Relaxed structures: Fd-3m Si(111) on Fm-3m ThO2(111)

1 cell of Si(111) on 1 of ThO2(111), with [1-10] along [10-1]; the film is strained by +2.9% and +2.9% in the plane and −1.2% along its normal. The learned potential PET-MAD placed the film on the substrate, for up to three pairs of terminations. DFT then relaxed up to 6 Å on each side of the interface, with the rest of the substrate held and the rest of the film rigid, and the same atoms of each slab alone.

The interface (HO12Si16Th6), relaxed in r2SCAN+rVV10:
35
Lattice="3.9524 0 0 -1.9762 3.4229 0 0 0 57.6" pbc="T T F"
O 3.948 0.001 7.194
Th 1.973 1.14 7.929
O -0.001 2.284 8.77
O 1.976 1.141 10.28
Th -0.002 2.282 11.098
O 0 0 11.915
O 0 2.282 13.528
Th 0 0 14.335
O 1.976 1.141 15.142
O 0 0 16.756
Th 1.976 1.141 17.562
O 0 2.282 18.369
O 1.977 1.14 19.989
Th 0.001 2.281 20.792
O -1.976 3.422 21.619
O 0.003 2.28 23.202
Th -1.974 3.421 24.007
O 1.977 1.14 24.821
Si 1.971 1.142 26.584
Si 3.944 0.003 27.143
Si -1.961 3.413 29.482
Si 0.016 2.272 30.18
Si 0.014 2.272 32.539
Si 1.991 1.13 33.284
Si 1.99 1.131 35.637
Si -1.962 3.412 36.382
Si -1.963 3.413 38.736
Si 0.014 2.271 39.481
Si 0.014 2.272 41.835
Si 1.991 1.13 42.58
Si 1.996 1.131 44.931
Si -1.957 3.413 45.674
Si -1.954 3.416 48.027
Si 0.023 2.275 48.74
H 0.027 2.278 50.235

The strained slab of Fd-3m Si(111) alone (HSi16), relaxed in r2SCAN+rVV10:
17
Lattice="3.9524 0 0 -1.9762 3.4229 0 0 0 38.4" pbc="T T F"
Si 1.964 1.138 7.344
Si 1.967 3.418 7.893
Si 1.983 3.406 10.277
Si 0.009 2.264 11.014
Si 0.009 2.265 13.38
Si 1.986 1.124 14.125
Si 1.985 1.125 16.479
Si -1.966 3.405 17.224
Si 1.985 3.406 19.577
Si 0.01 2.264 20.322
Si 0.009 2.265 22.676
Si 1.986 1.124 23.421
Si 1.991 1.124 25.772
Si -1.962 3.406 26.515
Si -1.958 3.409 28.868
Si 0.018 2.268 29.581
H 0.023 2.271 31.077
